Relaxed structures from a DFT study of BMe3 adsorbed on bare TiN(100)

They can include metastable forms and reference structures, such as a clean host or a free molecule. Learned potentials proposed many of the starting structures, and made any amorphous part.

A slab (BC3H9N52Ti52), relaxed in r2SCAN+rVV10 with the first 52 atoms held:
117
Lattice="10.77 0 0 0 10.77 0 0 0 27" pbc="T T F"
N 0 0 5
Ti 2.071 0.414 5
N 4.142 0.828 5
Ti 6.213 1.243 5
N 8.285 1.657 5
Ti 10.356 2.071 5
N 1.657 2.485 5
Ti 3.728 2.9 5
N 5.799 3.314 5
Ti 7.87 3.728 5
N 9.941 4.142 5
Ti 1.243 4.557 5
N 3.314 4.971 5
Ti 5.385 5.385 5
N 7.456 5.799 5
Ti 9.527 6.213 5
N 0.828 6.628 5
Ti 2.9 7.042 5
N 4.971 7.456 5
Ti 7.042 7.87 5
N 9.113 8.285 5
Ti 0.414 8.699 5
N 2.485 9.113 5
Ti 4.557 9.527 5
N 6.628 9.941 5
Ti 8.699 10.356 5
Ti 0 0 7.112
N 2.071 0.414 7.112
Ti 4.142 0.828 7.112
N 6.213 1.243 7.112
Ti 8.285 1.657 7.112
N 10.356 2.071 7.112
Ti 1.657 2.485 7.112
N 3.728 2.9 7.112
Ti 5.799 3.314 7.112
N 7.87 3.728 7.112
Ti 9.941 4.142 7.112
N 1.243 4.557 7.112
Ti 3.314 4.971 7.112
N 5.385 5.385 7.112
Ti 7.456 5.799 7.112
N 9.527 6.213 7.112
Ti 0.828 6.628 7.112
N 2.9 7.042 7.112
Ti 4.971 7.456 7.112
N 7.042 7.87 7.112
Ti 9.113 8.285 7.112
N 0.414 8.699 7.112
Ti 2.485 9.113 7.112
N 4.557 9.527 7.112
Ti 6.628 9.941 7.112
N 8.699 10.356 7.112
Ti 2.063 0.414 9.224
N 4.142 0.828 9.235
Ti 6.228 1.232 9.232
N 8.286 1.652 9.243
Ti 10.347 2.063 9.222
N 1.655 2.485 9.234
Ti 3.731 2.904 9.213
N 5.802 3.311 9.237
Ti 7.873 3.714 9.227
N 9.941 4.145 9.236
Ti 1.247 4.556 9.214
N 3.315 4.971 9.234
Ti 5.383 5.386 9.213
N 7.457 5.799 9.238
Ti 9.525 6.228 9.227
N 0.827 6.629 9.234
Ti 2.898 7.038 9.214
N 4.974 7.457 9.233
Ti 7.051 7.888 9.236
N 9.11 8.288 9.243
Ti 0.398 8.7 9.223
N 2.486 9.113 9.235
Ti 4.572 9.529 9.218
N 6.629 9.944 9.248
N 10.765 10.768 9.238
Ti 8.688 10.352 9.255
Ti 0.053 0.008 11.228
Ti 4.125 0.834 11.222
Ti 1.655 2.493 11.221
Ti 5.793 3.313 11.225
Ti 9.947 4.158 11.223
Ti 3.316 4.97 11.226
Ti 7.452 5.784 11.226
Ti 0.84 6.629 11.223
Ti 4.968 7.444 11.219
Ti 2.497 9.11 11.22
Ti 8.289 1.71 11.261
N 10.369 2.08 11.343
Ti 9.124 8.235 11.27
N 0.429 8.697 11.345
Ti 6.576 9.932 11.288
N 2.072 0.417 11.39
N 6.202 1.259 11.351
N 3.727 2.904 11.376
N 7.871 3.733 11.392
N 1.249 4.558 11.376
N 5.38 5.383 11.376
N 9.535 6.208 11.388
N 2.9 7.037 11.376
N 7.037 7.85 11.356
N 4.546 9.523 11.369
N 8.685 10.353 11.513
B 8.462 10.284 13.189
H 6.342 9.148 13.432
H 9.127 8.016 13.504
H 6.216 0.148 13.62
H 8.419 1.851 13.551
C 6.889 10.06 13.716
H 10.013 1.141 13.792
C 9.346 9.053 13.833
H 10.43 9.179 13.767
C 8.942 0.926 13.87
H 7.03 9.925 14.79
H 8.706 0.875 14.939
H 9.098 9.007 14.898

A slab (BC3H9N52Ti52), relaxed in r2SCAN+rVV10 with the first 52 atoms held:
117
Lattice="10.77 0 0 0 10.77 0 0 0 27" pbc="T T F"
N 0 0 5
Ti 2.071 0.414 5
N 4.142 0.828 5
Ti 6.213 1.243 5
N 8.285 1.657 5
Ti 10.356 2.071 5
N 1.657 2.485 5
Ti 3.728 2.9 5
N 5.799 3.314 5
Ti 7.87 3.728 5
N 9.941 4.142 5
Ti 1.243 4.557 5
N 3.314 4.971 5
Ti 5.385 5.385 5
N 7.456 5.799 5
Ti 9.527 6.213 5
N 0.828 6.628 5
Ti 2.9 7.042 5
N 4.971 7.456 5
Ti 7.042 7.87 5
N 9.113 8.285 5
Ti 0.414 8.699 5
N 2.485 9.113 5
Ti 4.557 9.527 5
N 6.628 9.941 5
Ti 8.699 10.356 5
Ti 0 0 7.112
N 2.071 0.414 7.112
Ti 4.142 0.828 7.112
N 6.213 1.243 7.112
Ti 8.285 1.657 7.112
N 10.356 2.071 7.112
Ti 1.657 2.485 7.112
N 3.728 2.9 7.112
Ti 5.799 3.314 7.112
N 7.87 3.728 7.112
Ti 9.941 4.142 7.112
N 1.243 4.557 7.112
Ti 3.314 4.971 7.112
N 5.385 5.385 7.112
Ti 7.456 5.799 7.112
N 9.527 6.213 7.112
Ti 0.828 6.628 7.112
N 2.9 7.042 7.112
Ti 4.971 7.456 7.112
N 7.042 7.87 7.112
Ti 9.113 8.285 7.112
N 0.414 8.699 7.112
Ti 2.485 9.113 7.112
N 4.557 9.527 7.112
Ti 6.628 9.941 7.112
N 8.699 10.356 7.112
Ti 2.056 0.412 9.219
N 4.141 0.828 9.234
Ti 6.227 1.241 9.22
N 8.288 1.653 9.243
Ti 10.35 2.053 9.231
N 1.654 2.484 9.234
Ti 3.729 2.904 9.214
N 5.8 3.313 9.234
Ti 7.871 3.716 9.227
N 9.941 4.142 9.238
Ti 1.245 4.555 9.213
N 3.313 4.971 9.234
Ti 5.381 5.387 9.214
N 7.456 5.797 9.236
Ti 9.524 6.23 9.226
N 0.826 6.631 9.237
Ti 2.897 7.037 9.212
N 4.973 7.457 9.234
Ti 7.053 7.879 9.225
N 9.112 8.288 9.243
Ti 0.398 8.709 9.237
N 2.485 9.113 9.235
Ti 4.566 9.528 9.223
N 6.633 9.944 9.238
N -0.001 10.768 9.247
Ti 8.71 10.354 9.255
Ti 4.13 0.833 11.219
Ti 1.656 2.495 11.22
Ti 5.788 3.312 11.223
Ti 9.945 4.156 11.224
Ti 3.312 4.971 11.226
Ti 7.451 5.782 11.224
Ti 0.836 6.628 11.224
Ti 4.973 7.449 11.222
Ti 2.505 9.106 11.221
Ti 6.574 9.941 11.23
Ti 0.053 -0.001 11.288
N 6.2 1.248 11.342
Ti 8.271 1.708 11.256
N 10.357 2.09 11.35
N 7.027 7.862 11.346
Ti 9.113 8.233 11.274
N 2.082 0.419 11.369
N 3.726 2.904 11.376
N 7.863 3.732 11.392
N 1.247 4.557 11.377
N 5.379 5.384 11.376
N 9.528 6.206 11.387
N 2.902 7.037 11.375
N 0.43 8.684 11.357
N 4.556 9.526 11.391
N 8.713 10.355 11.512
B 8.946 10.333 13.187
H 0.583 10.222 13.419
H 9.281 7.971 13.473
H 10.693 1.093 13.639
H 8.008 1.683 13.593
C 10.462 0.027 13.718
H 6.844 0.376 13.765
H 7.624 8.505 13.776
C 8.667 8.83 13.812
C 7.907 0.618 13.884
H 10.403 10.589 14.789
H 8.942 8.887 14.87
H 8.107 0.631 14.961

A slab (BC3H9N52Ti52), relaxed in r2SCAN+rVV10 with the first 52 atoms held:
117
Lattice="10.77 0 0 0 10.77 0 0 0 27" pbc="T T F"
N 0 0 5
Ti 2.071 0.414 5
N 4.142 0.828 5
Ti 6.213 1.243 5
N 8.285 1.657 5
Ti 10.356 2.071 5
N 1.657 2.485 5
Ti 3.728 2.9 5
N 5.799 3.314 5
Ti 7.87 3.728 5
N 9.941 4.142 5
Ti 1.243 4.557 5
N 3.314 4.971 5
Ti 5.385 5.385 5
N 7.456 5.799 5
Ti 9.527 6.213 5
N 0.828 6.628 5
Ti 2.9 7.042 5
N 4.971 7.456 5
Ti 7.042 7.87 5
N 9.113 8.285 5
Ti 0.414 8.699 5
N 2.485 9.113 5
Ti 4.557 9.527 5
N 6.628 9.941 5
Ti 8.699 10.356 5
Ti 0 0 7.112
N 2.071 0.414 7.112
Ti 4.142 0.828 7.112
N 6.213 1.243 7.112
Ti 8.285 1.657 7.112
N 10.356 2.071 7.112
Ti 1.657 2.485 7.112
N 3.728 2.9 7.112
Ti 5.799 3.314 7.112
N 7.87 3.728 7.112
Ti 9.941 4.142 7.112
N 1.243 4.557 7.112
Ti 3.314 4.971 7.112
N 5.385 5.385 7.112
Ti 7.456 5.799 7.112
N 9.527 6.213 7.112
Ti 0.828 6.628 7.112
N 2.9 7.042 7.112
Ti 4.971 7.456 7.112
N 7.042 7.87 7.112
Ti 9.113 8.285 7.112
N 0.414 8.699 7.112
Ti 2.485 9.113 7.112
N 4.557 9.527 7.112
Ti 6.628 9.941 7.112
N 8.699 10.356 7.112
N 0.001 0 9.236
Ti 2.081 0.415 9.226
N 4.147 0.832 9.241
N 8.282 1.655 9.244
Ti 10.34 2.069 9.222
N 1.657 2.485 9.237
Ti 3.747 2.897 9.229
N 5.801 3.312 9.245
Ti 7.859 3.71 9.239
N 9.938 4.14 9.236
Ti 1.244 4.559 9.214
N 3.315 4.969 9.234
Ti 5.387 5.369 9.221
N 7.456 5.799 9.236
Ti 9.531 6.211 9.212
N 0.828 6.627 9.234
Ti 2.896 7.042 9.214
N 4.971 7.454 9.234
Ti 7.041 7.881 9.225
N 9.111 8.287 9.236
Ti 0.412 8.694 9.213
N 2.486 9.113 9.234
Ti 4.56 9.538 9.219
N 6.626 9.947 9.24
Ti 8.689 10.368 9.228
Ti 6.22 1.253 9.254
Ti 4.091 0.814 11.242
Ti 1.645 2.489 11.223
Ti 9.942 4.152 11.222
Ti 3.304 4.969 11.222
Ti 7.463 5.818 11.223
Ti 0.827 6.627 11.226
Ti 4.966 7.444 11.22
Ti 9.119 8.287 11.223
Ti 2.487 9.103 11.222
Ti 6.624 9.888 11.238
Ti 0.017 10.765 11.224
Ti 8.336 1.662 11.282
N 3.711 2.9 11.35
Ti 5.797 3.365 11.284
N 4.548 9.515 11.34
N 8.707 10.34 11.349
N 2.069 0.408 11.392
N 10.366 2.073 11.377
N 7.883 3.747 11.36
N 1.243 4.561 11.377
N 5.379 5.395 11.373
N 9.533 6.216 11.376
N 2.895 7.04 11.376
N 7.042 7.869 11.392
N 0.415 8.693 11.375
N 6.22 1.254 11.511
B 6.338 1.465 13.184
H 8.673 2.072 13.418
H 6.094 3.874 13.405
H 4.408 0.253 13.684
H 8.328 0.363 13.744
C 5.701 2.898 13.747
H 4.61 2.955 13.731
H 5.847 10.022 13.719
C 7.894 1.365 13.762
C 5.487 0.275 13.911
H 7.805 1.645 14.814
H 5.994 2.91 14.799
H 5.55 0.413 14.996

A slab (BC3H9N52Ti52), relaxed in r2SCAN+rVV10 with the first 52 atoms held:
117
Lattice="10.77 0 0 0 10.77 0 0 0 27" pbc="T T F"
N 0 0 5
Ti 2.071 0.414 5
N 4.142 0.828 5
Ti 6.213 1.243 5
N 8.285 1.657 5
Ti 10.356 2.071 5
N 1.657 2.485 5
Ti 3.728 2.9 5
N 5.799 3.314 5
Ti 7.87 3.728 5
N 9.941 4.142 5
Ti 1.243 4.557 5
N 3.314 4.971 5
Ti 5.385 5.385 5
N 7.456 5.799 5
Ti 9.527 6.213 5
N 0.828 6.628 5
Ti 2.9 7.042 5
N 4.971 7.456 5
Ti 7.042 7.87 5
N 9.113 8.285 5
Ti 0.414 8.699 5
N 2.485 9.113 5
Ti 4.557 9.527 5
N 6.628 9.941 5
Ti 8.699 10.356 5
Ti 0 0 7.112
N 2.071 0.414 7.112
Ti 4.142 0.828 7.112
N 6.213 1.243 7.112
Ti 8.285 1.657 7.112
N 10.356 2.071 7.112
Ti 1.657 2.485 7.112
N 3.728 2.9 7.112
Ti 5.799 3.314 7.112
N 7.87 3.728 7.112
Ti 9.941 4.142 7.112
N 1.243 4.557 7.112
Ti 3.314 4.971 7.112
N 5.385 5.385 7.112
Ti 7.456 5.799 7.112
N 9.527 6.213 7.112
Ti 0.828 6.628 7.112
N 2.9 7.042 7.112
Ti 4.971 7.456 7.112
N 7.042 7.87 7.112
Ti 9.113 8.285 7.112
N 0.414 8.699 7.112
Ti 2.485 9.113 7.112
N 4.557 9.527 7.112
Ti 6.628 9.941 7.112
N 8.699 10.356 7.112
N 0.001 0.002 9.246
N 4.137 0.826 9.238
Ti 6.205 1.243 9.224
N 8.284 1.657 9.235
Ti 10.369 2.06 9.231
N 1.658 2.48 9.242
Ti 3.721 2.891 9.22
N 5.798 3.314 9.234
Ti 7.874 3.733 9.213
N 9.944 4.139 9.237
Ti 1.245 4.543 9.227
N 3.314 4.973 9.235
Ti 5.389 5.385 9.214
N 7.457 5.8 9.234
Ti 9.525 6.215 9.212
N 0.829 6.628 9.238
Ti 2.898 7.057 9.225
N 4.97 7.457 9.234
Ti 7.04 7.867 9.214
N 9.116 8.286 9.234
Ti 0.424 8.716 9.237
N 2.482 9.116 9.243
Ti 4.539 9.528 9.224
N 6.628 9.942 9.235
Ti 8.714 10.358 9.219
Ti 2.061 0.408 9.255
Ti 4.195 0.838 11.23
Ti 8.267 1.662 11.222
Ti 5.798 3.322 11.221
Ti 9.935 4.141 11.224
Ti 3.32 4.986 11.223
Ti 7.458 5.799 11.226
Ti 0.823 6.611 11.226
Ti 4.982 7.458 11.223
Ti 9.111 8.273 11.219
Ti 6.639 9.938 11.22
N 10.345 2.088 11.35
Ti 1.662 2.539 11.255
N 3.741 2.909 11.342
Ti 2.494 9.063 11.274
N 4.572 9.527 11.346
Ti 10.719 10.761 11.287
N 6.214 1.246 11.39
N 7.87 3.733 11.376
N 1.244 4.561 11.393
N 5.391 5.386 11.376
N 9.522 6.211 11.376
N 2.907 7.035 11.385
N 7.042 7.866 11.376
N 0.407 8.679 11.359
N 8.687 10.352 11.369
N 2.058 0.409 11.511
B 1.852 0.296 13.186
H 10.411 10.086 13.404
H 2.412 8.75 13.472
H 1.939 2.611 13.592
C 0.273 0.163 13.721
H 10.445 1.077 13.669
H 3.502 1.827 13.777
C 2.673 9.775 13.807
H 3.761 9.856 13.762
C 2.424 1.659 13.888
H 0.407 10.726 14.785
H 2.405 9.729 14.867
H 2.226 1.596 14.964

A slab (BC3H9N52Ti52), relaxed in r2SCAN+rVV10 with the first 52 atoms held:
117
Lattice="10.77 0 0 0 10.77 0 0 0 27" pbc="T T F"
N 0 0 5
Ti 2.071 0.414 5
N 4.142 0.828 5
Ti 6.213 1.243 5
N 8.285 1.657 5
Ti 10.356 2.071 5
N 1.657 2.485 5
Ti 3.728 2.9 5
N 5.799 3.314 5
Ti 7.87 3.728 5
N 9.941 4.142 5
Ti 1.243 4.557 5
N 3.314 4.971 5
Ti 5.385 5.385 5
N 7.456 5.799 5
Ti 9.527 6.213 5
N 0.828 6.628 5
Ti 2.9 7.042 5
N 4.971 7.456 5
Ti 7.042 7.87 5
N 9.113 8.285 5
Ti 0.414 8.699 5
N 2.485 9.113 5
Ti 4.557 9.527 5
N 6.628 9.941 5
Ti 8.699 10.356 5
Ti 0 0 7.112
N 2.071 0.414 7.112
Ti 4.142 0.828 7.112
N 6.213 1.243 7.112
Ti 8.285 1.657 7.112
N 10.356 2.071 7.112
Ti 1.657 2.485 7.112
N 3.728 2.9 7.112
Ti 5.799 3.314 7.112
N 7.87 3.728 7.112
Ti 9.941 4.142 7.112
N 1.243 4.557 7.112
Ti 3.314 4.971 7.112
N 5.385 5.385 7.112
Ti 7.456 5.799 7.112
N 9.527 6.213 7.112
Ti 0.828 6.628 7.112
N 2.9 7.042 7.112
Ti 4.971 7.456 7.112
N 7.042 7.87 7.112
Ti 9.113 8.285 7.112
N 0.414 8.699 7.112
Ti 2.485 9.113 7.112
N 4.557 9.527 7.112
Ti 6.628 9.941 7.112
N 8.699 10.356 7.112
Ti 2.059 0.413 9.227
N 4.14 0.828 9.236
Ti 6.222 1.231 9.225
N 8.287 1.651 9.238
Ti 10.354 2.058 9.22
N 1.656 2.485 9.234
Ti 3.73 2.904 9.214
N 5.8 3.311 9.234
Ti 7.871 3.718 9.224
N 9.941 4.144 9.234
Ti 1.247 4.556 9.214
N 3.314 4.972 9.234
Ti 5.38 5.388 9.212
N 7.456 5.799 9.235
Ti 9.525 6.229 9.218
N 0.827 6.63 9.234
Ti 2.898 7.04 9.213
N 4.974 7.459 9.237
Ti 7.053 7.887 9.237
N 9.111 8.286 9.246
Ti 0.396 8.705 9.232
N 2.486 9.114 9.238
Ti 4.573 9.53 9.226
N 6.631 9.943 9.243
N 10.766 10.767 9.243
Ti 8.697 10.344 9.255
Ti 4.125 0.834 11.224
Ti 8.284 1.711 11.23
Ti 1.655 2.496 11.223
Ti 5.792 3.311 11.222
Ti 9.946 4.154 11.219
Ti 3.314 4.972 11.226
Ti 7.449 5.779 11.221
Ti 0.838 6.629 11.221
Ti 4.971 7.448 11.224
Ti 2.499 9.109 11.225
Ti 0.051 0.014 11.256
N 6.205 1.258 11.346
N 10.36 2.085 11.342
Ti 9.112 8.231 11.287
Ti 6.576 9.941 11.274
N 2.075 0.422 11.392
N 3.727 2.906 11.376
N 7.869 3.728 11.391
N 1.247 4.558 11.376
N 5.38 5.383 11.375
N 9.532 6.202 11.368
N 2.9 7.038 11.377
N 7.027 7.855 11.358
N 0.433 8.697 11.351
N 4.549 9.527 11.387
N 8.698 10.341 11.512
B 8.679 10.106 13.186
H 8.611 7.686 13.401
H 6.327 9.749 13.475
H 0.024 0.29 13.586
H 10.226 8.388 13.672
C 9.153 8.592 13.72
H 6.839 0.647 13.764
H 9.478 1.44 13.781
C 7.176 10.379 13.811
C 9.73 0.378 13.886
H 8.906 8.637 14.782
H 7.235 10.115 14.871
H 9.753 0.165 14.961

The free adsorbate (BC3H9), relaxed in r2SCAN+rVV10:
13
BC3H9
B -0.002 0.003 0.001
C 0.49 -1.478 -0.148
H 1.565 -1.608 -0.277
H -0.031 -1.995 -0.96
H 0.196 -2.025 0.758
C 1.043 1.16 0.161
H 1.743 1.154 -0.683
H 0.626 2.164 0.257
H 1.673 0.966 1.037
C -1.536 0.322 -0.012
H -1.756 0.862 -0.943
H -1.814 1.02 0.783
H -2.197 -0.545 0.026

A slab (BC3H9N52Ti52), relaxed in rev-vdW-DF2 with the first 52 atoms held:
117
Lattice="10.7851 0 0 0 10.7851 0 0 0 27.0378" pbc="T T F"
N 0 0 5.007
Ti 2.074 0.415 5.007
N 4.148 0.829 5.007
Ti 6.222 1.245 5.007
N 8.297 1.659 5.007
Ti 10.37 2.074 5.007
N 1.659 2.489 5.007
Ti 3.733 2.904 5.007
N 5.807 3.319 5.007
Ti 7.881 3.733 5.007
N 9.955 4.148 5.007
Ti 1.245 4.563 5.007
N 3.319 4.978 5.007
Ti 5.393 5.393 5.007
N 7.466 5.807 5.007
Ti 9.54 6.222 5.007
N 0.829 6.637 5.007
Ti 2.904 7.052 5.007
N 4.978 7.466 5.007
Ti 7.052 7.881 5.007
N 9.126 8.297 5.007
Ti 0.415 8.711 5.007
N 2.489 9.126 5.007
Ti 4.563 9.54 5.007
N 6.637 9.955 5.007
Ti 8.711 10.37 5.007
Ti 0 0 7.122
N 2.074 0.415 7.122
Ti 4.148 0.829 7.122
N 6.222 1.245 7.122
Ti 8.297 1.659 7.122
N 10.37 2.074 7.122
Ti 1.659 2.489 7.122
N 3.733 2.904 7.122
Ti 5.807 3.319 7.122
N 7.881 3.733 7.122
Ti 9.955 4.148 7.122
N 1.245 4.563 7.122
Ti 3.319 4.978 7.122
N 5.393 5.393 7.122
Ti 7.466 5.807 7.122
N 9.54 6.222 7.122
Ti 0.829 6.637 7.122
N 2.904 7.052 7.122
Ti 4.978 7.466 7.122
N 7.052 7.881 7.122
Ti 9.126 8.297 7.122
N 0.415 8.711 7.122
Ti 2.489 9.126 7.122
N 4.563 9.54 7.122
Ti 6.637 9.955 7.122
N 8.711 10.37 7.122
Ti 2.063 0.414 9.235
N 4.146 0.829 9.249
Ti 6.23 1.233 9.235
Ti 10.369 2.062 9.229
N 1.659 2.489 9.247
Ti 3.735 2.907 9.223
N 5.808 3.316 9.248
Ti 7.882 3.725 9.232
N 9.955 4.15 9.248
Ti 1.248 4.563 9.223
N 3.319 4.979 9.248
Ti 5.388 5.395 9.222
N 7.466 5.807 9.249
Ti 9.538 6.237 9.229
N 0.828 6.639 9.247
Ti 2.902 7.05 9.223
Ti 7.063 7.898 9.247
Ti 0.397 8.716 9.24
Ti 4.579 9.544 9.234
N 8.298 1.654 9.25
N 4.981 7.469 9.25
N 9.124 8.297 9.256
N 2.489 9.126 9.251
N 6.64 9.956 9.254
Ti 8.708 10.358 9.266
N 10.782 10.782 9.254
Ti 4.132 0.835 11.239
Ti 8.296 1.711 11.243
Ti 1.658 2.5 11.237
Ti 5.8 3.316 11.237
Ti 9.96 4.159 11.234
Ti 3.319 4.979 11.241
Ti 7.459 5.788 11.236
Ti 0.839 6.638 11.236
Ti 4.977 7.458 11.239
Ti 2.501 9.122 11.239
Ti 0.05 0.015 11.264
Ti 9.125 8.247 11.298
Ti 6.588 9.954 11.287
N 2.077 0.422 11.406
N 6.215 1.259 11.363
N 10.375 2.087 11.357
N 3.733 2.909 11.39
N 7.881 3.733 11.404
N 1.248 4.564 11.39
N 5.388 5.39 11.39
N 9.546 6.211 11.382
N 2.904 7.048 11.391
N 7.038 7.866 11.375
N 0.432 8.71 11.367
N 4.555 9.54 11.398
N 8.71 10.357 11.532
B 8.663 10.118 13.211
H 8.702 7.679 13.401
H 6.298 9.703 13.47
H 10.744 0.355 13.63
H 10.276 8.469 13.732
C 9.186 8.619 13.746
H 6.784 0.604 13.791
H 9.383 1.475 13.799
C 7.14 10.349 13.82
C 9.669 0.414 13.922
H 8.894 8.632 14.808
H 7.198 10.065 14.884
H 9.68 0.216 15.008

A slab (BC3H9N52Ti52), relaxed in vdW-DF2 with the first 52 atoms held:
117
Lattice="11.0371 0 0 0 11.0371 0 0 0 27.6696" pbc="T T F"
N 0 0 5.124
Ti 2.122 0.424 5.124
N 4.245 0.849 5.124
Ti 6.367 1.274 5.124
N 8.491 1.698 5.124
Ti 10.613 2.122 5.124
N 1.698 2.547 5.124
Ti 3.821 2.972 5.124
N 5.943 3.396 5.124
Ti 8.065 3.821 5.124
N 10.188 4.245 5.124
Ti 1.274 4.67 5.124
N 3.396 5.094 5.124
Ti 5.519 5.519 5.124
N 7.641 5.943 5.124
Ti 9.763 6.367 5.124
N 0.849 6.792 5.124
Ti 2.972 7.217 5.124
N 5.094 7.641 5.124
Ti 7.217 8.065 5.124
N 9.339 8.491 5.124
Ti 0.424 8.915 5.124
N 2.547 9.339 5.124
Ti 4.67 9.763 5.124
N 6.792 10.188 5.124
Ti 8.915 10.613 5.124
Ti 0 0 7.288
N 2.122 0.424 7.288
Ti 4.245 0.849 7.288
N 6.367 1.274 7.288
Ti 8.491 1.698 7.288
N 10.613 2.122 7.288
Ti 1.698 2.547 7.288
N 3.821 2.972 7.288
Ti 5.943 3.396 7.288
N 8.065 3.821 7.288
Ti 10.188 4.245 7.288
N 1.274 4.67 7.288
Ti 3.396 5.094 7.288
N 5.519 5.519 7.288
Ti 7.641 5.943 7.288
N 9.763 6.367 7.288
Ti 0.849 6.792 7.288
N 2.972 7.217 7.288
Ti 5.094 7.641 7.288
N 7.217 8.065 7.288
Ti 9.339 8.491 7.288
N 0.424 8.915 7.288
Ti 2.547 9.339 7.288
N 4.67 9.763 7.288
Ti 6.792 10.188 7.288
N 8.915 10.613 7.288
Ti 2.121 0.424 9.448
Ti 3.821 2.972 9.447
Ti 1.274 4.669 9.447
Ti 5.518 5.519 9.447
Ti 9.763 6.367 9.448
Ti 2.971 7.216 9.448
Ti 0.423 8.915 9.449
N -0.001 0 9.477
N 4.245 0.849 9.481
Ti 6.372 1.27 9.457
N 8.49 1.698 9.475
Ti 10.609 2.121 9.454
N 1.697 2.546 9.481
N 5.943 3.396 9.48
Ti 8.066 3.816 9.451
N 10.188 4.245 9.48
N 3.396 5.094 9.479
N 7.641 5.943 9.481
N 0.849 6.792 9.479
N 5.094 7.641 9.479
Ti 7.216 8.07 9.452
N 9.338 8.49 9.477
N 2.548 9.339 9.48
Ti 4.673 9.764 9.451
N 6.792 10.188 9.475
Ti 8.911 10.616 9.461
Ti 4.241 0.851 11.515
Ti 8.49 1.705 11.521
Ti 1.697 2.548 11.516
Ti 5.939 3.398 11.514
Ti 10.189 4.25 11.515
Ti 3.395 5.093 11.515
Ti 7.641 5.941 11.515
Ti 0.851 6.793 11.515
Ti 5.093 7.637 11.514
Ti 9.342 8.485 11.511
Ti 2.549 9.339 11.515
Ti 6.787 10.185 11.52
Ti 0.005 11.034 11.513
N 6.364 1.275 11.65
N 7.217 8.063 11.649
N 0.425 8.913 11.647
N 2.122 0.424 11.655
N 10.615 2.124 11.65
N 3.819 2.972 11.653
N 8.065 3.823 11.651
N 1.274 4.67 11.652
N 5.518 5.518 11.653
N 9.764 6.368 11.654
N 2.972 7.216 11.652
N 4.668 9.762 11.652
N 8.916 10.611 11.666
H 7.803 1.833 14.241
H 6.475 10.549 14.267
H 9.578 1.859 14.456
H 7.351 9.012 14.508
H 10.905 10.585 14.606
H 10.027 9.039 14.652
C 8.646 1.391 14.787
C 7.289 10.058 14.819
B 8.662 10.845 14.783
C 10.023 10.074 15.01
H 8.5 1.712 15.831
H 6.946 10.048 15.866
H 10.188 10.018 16.098
